Relaxed surfaces of TiC (Fm-3m)

Miller indices refer to the conventional cell with roughly a = 4.3 Å. A slab's termination, or an adsorbate's site, needn't be the most stable one. Unless it was free, the lattice is the bulk crystal's, which may come from another functional.

A (100) slab with OH added as an adsorbate (C16HOTi16), relaxed in r2SCAN with the first 16 atoms held:
34
Lattice="6.1203 0 0 0 6.1203 0 0 0 21.1916" pbc="T T F"
C 1.53 1.53 6.074
C 4.59 1.53 6.074
C 1.53 4.59 6.074
C 4.59 4.59 6.074
Ti 0 0 6.18
Ti 3.06 0 6.18
Ti 0 3.06 6.18
Ti 3.06 3.06 6.18
C 0 0 8.262
C 3.06 0 8.262
Ti 1.53 1.53 8.279
Ti 4.59 1.53 8.279
C 0 3.06 8.262
C 3.06 3.06 8.262
Ti 1.53 4.59 8.279
Ti 4.59 4.59 8.279
Ti 0.017 0.017 10.435
Ti 3.045 0.015 10.435
C 1.527 1.527 10.384
C 4.589 1.529 10.442
Ti 0.015 3.045 10.435
Ti 3.045 3.045 10.433
C 1.529 4.589 10.442
C 4.59 4.59 10.409
Ti 4.588 1.53 12.518
Ti 1.53 4.588 12.518
Ti 4.589 4.589 12.503
C 3.071 3.071 12.601
C 6.094 3.08 12.597
C 3.08 6.094 12.597
C 6.099 6.099 12.61
Ti 1.53 1.53 12.854
O 1.519 1.519 14.697
H 0.985 0.985 15.286

A (100) slab with OH added as an adsorbate (C16HOTi16), relaxed in r2SCAN with the first 16 atoms held:
34
Lattice="6.1203 0 0 0 6.1203 0 0 0 21.1916" pbc="T T F"
C 1.53 1.53 6.074
C 4.59 1.53 6.074
C 1.53 4.59 6.074
C 4.59 4.59 6.074
Ti 0 0 6.18
Ti 3.06 0 6.18
Ti 0 3.06 6.18
Ti 3.06 3.06 6.18
C 0 0 8.262
C 3.06 0 8.262
Ti 1.53 1.53 8.279
Ti 4.59 1.53 8.279
C 0 3.06 8.262
C 3.06 3.06 8.262
Ti 1.53 4.59 8.279
Ti 4.59 4.59 8.279
Ti 0.023 0 10.419
Ti 3.037 0 10.414
C 1.528 1.53 10.447
C 4.59 1.547 10.41
Ti 0.012 3.06 10.43
Ti 3.049 3.06 10.427
C 1.528 4.59 10.447
C 4.59 4.573 10.41
C 3.176 0 12.484
C 5.984 0 12.499
Ti 4.584 1.527 12.477
Ti 4.584 4.594 12.477
C 0.035 3.06 12.639
C 3.024 3.06 12.632
Ti 1.534 1.49 12.652
Ti 1.534 4.629 12.651
O 1.526 6.116 14.239
H 0.654 6.115 14.653
